Relaxed point defects in GaAlSe3 (Cc)

Each is one defect in a periodic cell, named by the atoms that it adds and removes. Nearby atoms may have rearranged, and its site needn't be the most stable one. Unless it was free, the lattice is the bulk crystal's, which may come from another functional.

Mn in place of one Al atom (Al9Ga10MnSe30, charge -1, atomic moments summing to 4.6 μB), relaxed in HSE06:
50
Lattice="-8.7589 0 6.3361 7.9195 5.8582 6.2804 -7.9195 5.8582 -6.2804" pbc="T T T"
Al -5.444 4.846 -3.102
Se -6.711 6.771 -2.382
Se -3.203 8.683 -2.427
Se -3.311 4.839 -2.214
Se -9.929 4.925 -2.237
Ga -6.66 2.896 0.024
Al -6.465 6.87 0.025
Ga -3.319 8.771 0.008
Al -13.155 6.844 0.077
Se -1.109 4.965 0.661
Se -0.983 8.835 0.747
Se -7.675 8.854 0.707
Se -4.318 2.983 0.757
Se -14.457 4.939 0.821
Se -7.755 4.957 0.78
Se -0.977 1.019 0.875
Se -4.332 6.869 0.919
Se -11.04 6.839 1.006
Ga -7.704 8.826 3.148
Ga -4.365 2.91 3.217
Ga -11.036 2.951 3.213
Ga 2.348 2.979 3.163
Al -7.501 4.857 3.193
Mn -0.807 4.872 3.195
Ga -1.088 8.802 3.207
Al -4.161 10.734 3.206
Se -5.525 0.873 3.949
Se -8.671 2.848 3.861
Se -2.064 2.761 3.908
Se -8.781 6.778 3.92
Se 4.535 6.754 3.901
Se -5.359 8.732 3.875
Se 1.291 8.708 3.867
Se -2.241 6.837 3.965
Se -5.365 4.847 4.071
Se 1.454 4.849 4.119
Ga -2.132 2.864 6.303
Ga -8.757 2.953 6.313
Al -8.561 6.837 6.343
Al -1.906 6.882 6.32
Al 4.79 6.859 6.316
Ga -5.425 8.758 6.323
Se -6.401 2.981 7.037
Se -3.177 4.954 7.091
Se 3.49 4.956 7.073
Se -3.086 8.872 7.059
Se -6.417 6.851 7.227
Se 0.241 6.855 7.197
Al -2.913 4.849 9.497
Se -0.772 4.862 10.376

Mn in place of one Al atom (Al9Ga10MnSe30, charge +4, atomic moments summing to 2.6 μB), loosely relaxed in HSE06:
50
Lattice="-8.7589 0 6.3361 7.9195 5.8582 6.2804 -7.9195 5.8582 -6.2804" pbc="T T T"
Al -5.46 4.807 -3.108
Se -6.71 6.759 -2.36
Se -3.291 4.946 -2.289
Se -3.133 8.65 -2.348
Se -9.96 5.11 -2.178
Ga 0.054 3.016 0.049
Al -6.49 6.719 0.041
Ga -6.71 2.833 0.115
Al -13.227 6.795 0.064
Ga -3.294 8.707 0.135
Se -10.927 6.556 0.633
Se -7.604 8.784 0.627
Se -4.347 2.975 0.712
Se -1.11 4.998 0.702
Se -14.537 4.899 0.806
Se -7.847 4.868 0.817
Se -0.988 8.904 0.837
Se -4.282 6.637 0.867
Se -1.07 1.165 1.157
Ga -4.369 2.995 3.145
Ga -7.613 8.881 3.111
Ga 2.46 2.864 3.207
Al -7.577 4.959 3.226
Mn -0.758 4.996 3.181
Ga -11.047 2.98 3.271
Ga -1.083 8.878 3.328
Al -4.243 10.834 3.268
Se -2.011 2.858 3.748
Se -5.279 5.101 3.81
Se -5.573 1.025 3.938
Se -8.667 2.908 3.948
Se 4.553 6.744 3.944
Se -8.823 6.928 3.921
Se 1.266 8.667 3.94
Se -5.307 8.776 3.901
Se -2.226 6.88 4.012
Se 1.462 4.78 4.244
Ga -2.039 2.771 6.219
Al -2.043 6.764 6.376
Al 4.722 6.806 6.351
Al -8.568 6.898 6.359
Ga -5.424 8.734 6.368
Se -3.275 4.759 7.012
Se -6.339 2.991 7.1
Se 3.477 4.893 7.139
Se -3.08 8.806 7.108
Se 0.204 6.61 7.185
Se -6.395 6.769 7.16
Al -2.963 4.833 9.429
Se -0.664 5.142 9.933

Mn in place of one Al atom (Al9Ga10MnSe30, charge +2, atomic moments summing to 2.6 μB), relaxed in HSE06:
50
Lattice="-8.7589 0 6.3361 7.9195 5.8582 6.2804 -7.9195 5.8582 -6.2804" pbc="T T T"
Al -5.463 4.854 -3.117
Se -6.746 6.783 -2.37
Se -3.183 8.693 -2.428
Se -3.28 4.939 -2.285
Se -9.92 5.002 -2.264
Ga -6.652 2.903 0.044
Al -6.475 6.829 0.045
Ga -3.287 8.755 0.033
Al -13.185 6.816 0.073
Se -4.303 2.992 0.746
Se -1.128 4.948 0.651
Se -7.644 8.855 0.698
Se -14.496 4.919 0.816
Se -7.781 4.939 0.791
Se -0.962 8.862 0.751
Se -0.975 0.971 0.879
Se -11.005 6.756 0.915
Se -4.298 6.803 0.879
Ga 2.405 2.881 3.148
Ga -4.375 2.934 3.207
Ga -11.047 2.96 3.227
Al -7.509 4.884 3.205
Mn -0.874 4.895 3.159
Ga -1.061 8.83 3.21
Ga -7.67 8.854 3.18
Al -4.201 10.756 3.219
Se -5.548 0.911 3.946
Se -8.677 2.848 3.865
Se -2.049 2.771 3.895
Se -8.792 6.816 3.912
Se 4.505 6.764 3.919
Se -5.324 8.72 3.881
Se 1.3 8.71 3.882
Se -2.234 6.875 3.99
Se 1.394 4.82 4.141
Se -5.355 4.873 4.081
Ga -8.736 2.935 6.322
Ga -2.103 2.869 6.319
Al -8.565 6.842 6.335
Al 4.749 6.836 6.329
Ga -5.418 8.735 6.349
Al -1.925 6.864 6.359
Se -6.375 3.001 7.052
Se -3.205 4.923 7.09
Se 3.474 4.921 7.084
Se -3.078 8.876 7.071
Se -6.413 6.801 7.204
Se 0.253 6.832 7.214
Al -2.914 4.878 9.491
Se -0.757 4.923 10.355

Mn in place of one Al atom (Al9Ga10MnSe30, charge -2, atomic moments summing to 3.9 μB), relaxed in HSE06:
50
Lattice="-8.7589 0 6.3361 7.9195 5.8582 6.2804 -7.9195 5.8582 -6.2804" pbc="T T T"
Al -5.447 4.847 -3.105
Se -6.684 6.786 -2.368
Se -3.173 8.726 -2.434
Se -9.916 4.927 -2.25
Se -3.344 4.825 -2.147
Ga -6.657 2.893 0.026
Al -6.449 6.908 0.049
Ga -3.312 8.79 -0.002
Al -13.159 6.751 0.123
Se -1.083 4.966 0.654
Se -7.718 8.828 0.681
Se -0.93 0.965 0.769
Se -4.328 2.995 0.759
Se -14.548 4.893 0.829
Se -7.725 4.968 0.779
Se -0.982 8.826 0.756
Se -4.299 6.874 0.909
Se -11.11 6.585 1.106
Ga -7.689 8.847 3.087
Ga -4.32 2.931 3.21
Ga -11.053 2.979 3.21
Ga 2.377 2.989 3.152
Al -7.485 4.876 3.19
Mn -0.831 4.858 3.194
Ga -1.101 8.784 3.22
Al -4.161 10.751 3.218
Se -2.01 2.725 3.709
Se -8.68 2.881 3.85
Se -8.763 6.8 3.907
Se 4.522 6.794 3.928
Se 1.279 8.718 3.867
Se -5.349 8.751 3.886
Se -5.496 0.898 3.976
Se -2.237 6.838 4.019
Se -5.359 4.846 4.088
Se 1.463 4.867 4.07
Ga -2.323 2.721 6.242
Ga -8.728 2.952 6.31
Al -8.55 6.843 6.325
Al 4.794 6.884 6.328
Ga -5.421 8.763 6.339
Al -1.941 6.912 6.395
Se -6.368 2.939 7.03
Se 3.493 4.97 7.082
Se -3.083 8.956 7.06
Se -3.196 5.048 7.154
Se -6.414 6.845 7.222
Se 0.239 6.868 7.209
Al -2.896 4.922 9.492
Se -0.757 4.849 10.393

Mn in place of one Al atom (Al9Ga10MnSe30, charge -4, atomic moments summing to 3.9 μB), loosely relaxed in HSE06:
50
Lattice="-8.7589 0 6.3361 7.9195 5.8582 6.2804 -7.9195 5.8582 -6.2804" pbc="T T T"
Al -5.41 4.809 -3.084
Se -3.265 8.741 -2.48
Se -3.259 4.852 -2.264
Se -6.722 6.629 -2.299
Se -9.94 4.888 -2.242
Ga -3.269 8.765 -0.138
Ga -6.593 2.886 0.049
Al -13.077 6.788 -0.011
Al -6.401 6.805 0.051
Ga 0.153 2.902 0.491
Se -0.98 0.821 0.687
Se -1.153 4.983 0.651
Se -7.615 8.796 0.716
Se -4.292 2.945 0.75
Se -14.411 4.911 0.847
Se -7.743 4.92 0.8
Se -0.951 8.83 0.752
Se -10.938 6.769 0.92
Se -4.262 6.912 0.926
Ga 1.18 3.011 2.762
Al -7.545 4.902 3.238
Mn -0.772 4.959 3.211
Ga -7.678 8.805 3.162
Ga -1.039 8.808 3.203
Al -4.168 10.625 3.193
Ga -10.921 2.947 3.258
Ga -4.512 3.021 3.417
Se -5.543 0.641 3.938
Se -2.015 2.853 3.894
Se -5.377 5.262 3.866
Se -8.864 6.826 3.926
Se 4.576 6.764 3.856
Se -5.338 8.602 3.887
Se 1.329 8.662 3.881
Se -8.645 2.936 4.02
Se -2.232 6.884 4.001
Se 1.513 4.883 4.106
Ga -2.065 2.832 6.263
Al -8.587 6.816 6.342
Al 4.752 6.84 6.284
Ga -5.425 8.718 6.332
Al -1.865 6.855 6.35
Se -6.106 3.005 6.701
Se -3.098 4.917 7.116
Se 3.517 4.894 7.06
Se -3.078 8.814 7.077
Se 0.273 6.86 7.227
Se -6.454 6.84 7.263
Al -2.891 4.781 9.553
Se -0.699 4.89 10.323

Mn in place of one Al atom (Al9Ga10MnSe30, charge -3, atomic moments summing to 4.6 μB), relaxed in HSE06:
50
Lattice="-8.7589 0 6.3361 7.9195 5.8582 6.2804 -7.9195 5.8582 -6.2804" pbc="T T T"
Al -5.423 4.856 -3.126
Se -3.268 8.752 -2.452
Se -6.736 6.703 -2.348
Se -9.939 4.89 -2.22
Se -3.303 4.855 -2.25
Ga -3.271 8.769 -0.101
Ga -6.636 2.919 0.003
Al -6.427 6.852 0.022
Al -13.077 6.861 0.095
Se -1.241 5.02 0.638
Se -0.99 0.794 0.693
Se -4.292 2.965 0.743
Se -7.652 8.834 0.693
Se -0.948 8.842 0.734
Se -14.42 4.944 0.8
Se -7.738 4.952 0.761
Se -10.924 6.755 0.949
Se -4.308 6.92 0.926
Ga -0.06 2.916 1.087
Ga 1.603 3.063 2.86
Ga -7.704 8.813 3.143
Ga -4.375 2.913 3.222
Ga -10.927 2.979 3.233
Al -7.571 4.785 3.195
Mn -0.734 4.923 3.168
Ga -1.077 8.796 3.184
Al -4.144 10.726 3.172
Se 1.311 8.712 3.843
Se -2.071 2.824 3.91
Se -5.369 4.899 3.932
Se -8.781 6.784 3.911
Se 4.545 6.794 3.856
Se -5.351 8.733 3.871
Se -5.485 0.861 3.95
Se -8.697 2.908 3.984
Se -2.23 6.849 3.98
Se 1.503 4.943 4.178
Ga -2.117 2.854 6.314
Al -8.596 6.8 6.339
Al 4.759 6.827 6.269
Al -1.878 6.877 6.33
Ga -5.416 8.74 6.318
Se -6.179 3.022 6.888
Se -3.126 4.947 7.117
Se 3.485 4.92 7.06
Se -3.087 8.844 7.052
Se -6.437 6.835 7.202
Se 0.282 6.868 7.166
Al -2.917 4.823 9.557
Se -0.714 4.896 10.311
